Relaxed structures: Fm-3m AgBr(110) on R-3 CaSnO3(10-14)

2 cells of AgBr(110) on 1 of CaSnO3(10-14), with [001] along [1-210]; the film is strained by +0.3% and −4.1% in the plane and +2.7% along its normal. The learned potential PET-MAD placed the film on the substrate, for up to three pairs of terminations. DFT then relaxed up to 6 Å on each side of the interface, with the rest of the substrate held and the rest of the film rigid, and the same atoms of each slab alone.

The interface (22 Ag, 22 Br, 14 Ca, 42 O and 14 Sn atoms), relaxed in r2SCAN+rVV10:
114
Lattice="5.5036 0 0 0 8.1387 0 0 0 56" pbc="T T F"
O 3.832 0.21 6.548
O 5.064 5.6 7.172
O 0.91 1.284 7.258
Sn 5.427 7.565 7.517
Ca 5.488 3.33 7.628
Ca 2.918 5.326 7.932
Sn 2.73 0.902 8.069
O 3.362 2.914 8.269
O 1.753 7.175 8.4
O 4.33 8.088 9.166
O 1.128 4.163 9.397
O 2.09 1.298 10.072
O 3.705 5.09 10.124
Sn 2.743 3.206 10.339
Ca 2.737 7.132 10.605
Ca 0.01 0.783 10.871
Sn 0.004 4.688 11.049
O 4.544 2.817 11.258
O 0.659 6.604 11.363
O 1.628 3.708 12.009
O 3.876 7.909 12.39
O 4.838 5.008 13.049
O 0.962 0.671 13.111
Sn 0 6.93 13.34
Ca 0 2.704 13.537
Ca 2.752 4.496 13.84
Sn 2.752 0.269 14.036
O 3.418 2.191 14.327
O 1.79 6.528 14.266
O 4.379 7.429 14.986
O 1.124 3.492 15.368
O 2.086 0.591 16.027
O 3.713 4.393 16.088
Sn 2.752 2.513 16.318
Ca 2.752 6.425 16.514
Ca 0 0.079 16.817
Sn 0 3.991 17.014
O 4.542 2.111 17.243
O 0.666 5.913 17.305
O 1.628 3.012 17.964
O 3.876 7.213 18.345
O 4.838 4.312 19.005
O 0.962 8.114 19.066
Sn 0 6.234 19.296
Ca 0 2.008 19.492
Ca 2.752 3.8 19.795
Sn 2.752 7.713 19.991
O 1.79 5.833 20.221
O 3.418 1.496 20.282
O 4.379 6.734 20.942
O 1.124 2.796 21.323
O 3.712 3.689 22.037
O 2.097 8.047 21.978
Sn 2.752 1.826 22.283
Ca 2.746 5.715 22.46
Ca 0.007 7.539 22.712
Sn 0.002 3.307 22.965
O 4.556 1.425 23.198
O 0.628 5.234 23.189
O 1.642 2.361 23.946
O 3.918 6.588 24.187
O 4.823 3.627 24.958
O 0.983 7.479 24.973
Sn 0.007 5.579 25.184
Ca 5.448 1.272 25.397
Ca 2.77 3.153 25.802
Sn 2.783 7.003 25.823
O 1.836 5.162 25.9
O 3.34 0.796 26.216
O 4.355 6.101 26.761
Br 0.801 2.541 27.997
Ag 3.8 0.906 28.364
Br 1.636 6.848 28.65
Ag 4.512 6.153 28.994
Ag 1.521 0.962 30.242
Br 3.703 3.905 30.211
Ag 0.971 4.598 30.441
Br 4.283 0.28 30.84
Ag 4.28 5.897 32.141
Br 1.252 2.486 32.524
Br 1.481 6.445 32.584
Ag 3.994 2.454 32.724
Ag 1.395 0.415 34.652
Br 4.147 0.415 34.652
Ag 1.395 4.484 34.652
Br 4.147 4.484 34.652
Br 1.395 2.45 36.736
Ag 4.147 2.45 36.736
Br 1.395 6.519 36.736
Ag 4.147 6.519 36.736
Ag 1.395 0.415 38.82
Br 4.147 0.415 38.82
Ag 1.395 4.484 38.82
Br 4.147 4.484 38.82
Br 1.395 2.45 40.904
Ag 4.147 2.45 40.904
Br 1.395 6.519 40.904
Ag 4.147 6.519 40.904
Ag 1.395 0.415 42.988
Br 4.147 0.415 42.988
Ag 1.395 4.484 42.988
Br 4.147 4.484 42.988
Ag 4.141 2.438 44.984
Ag 4.141 6.508 44.984
Br 1.392 2.453 45.141
Br 1.392 6.522 45.141
Br 4.143 0.401 47.044
Br 4.143 4.47 47.044
Ag 1.388 0.422 47.459
Ag 1.388 4.491 47.459
Ag 4.14 2.431 48.942
Ag 4.14 6.5 48.942
Br 1.389 2.458 49.441
Br 1.389 6.528 49.441

The strained slab of Fm-3m AgBr(110) alone (22 Ag and 22 Br atoms), relaxed in r2SCAN+rVV10:
44
Lattice="5.5036 0 0 0 8.1387 0 0 0 34.56" pbc="T T F"
Br 0.825 2.435 6.682
Br 1.987 6.511 6.673
Ag 3.392 2.45 7.402
Ag 4.92 6.527 7.392
Ag 1.401 0.397 8.597
Ag 1.407 4.478 8.589
Br 4.153 0.418 9.106
Br 4.161 4.492 9.099
Br 1.449 2.469 10.971
Br 1.372 6.536 10.965
Ag 4.205 2.458 11.153
Ag 4.117 6.524 11.159
Ag 1.425 0.428 13.135
Br 4.177 0.428 13.135
Ag 1.425 4.498 13.135
Br 4.177 4.498 13.135
Br 1.425 2.463 15.219
Ag 4.177 2.463 15.219
Br 1.425 6.533 15.219
Ag 4.177 6.533 15.219
Ag 1.425 0.428 17.303
Br 4.177 0.428 17.303
Ag 1.425 4.498 17.303
Br 4.177 4.498 17.303
Br 1.425 2.463 19.387
Ag 4.177 2.463 19.387
Br 1.425 6.533 19.387
Ag 4.177 6.533 19.387
Ag 1.425 0.428 21.471
Br 4.177 0.428 21.471
Ag 1.425 4.498 21.471
Br 4.177 4.498 21.471
Ag 4.172 2.452 23.467
Ag 4.172 6.521 23.467
Br 1.422 2.467 23.624
Br 1.422 6.536 23.624
Br 4.173 0.414 25.527
Br 4.173 4.484 25.527
Ag 1.418 0.435 25.942
Ag 1.418 4.505 25.942
Ag 4.171 2.444 27.425
Ag 4.171 6.514 27.425
Br 1.42 2.472 27.924
Br 1.42 6.541 27.924
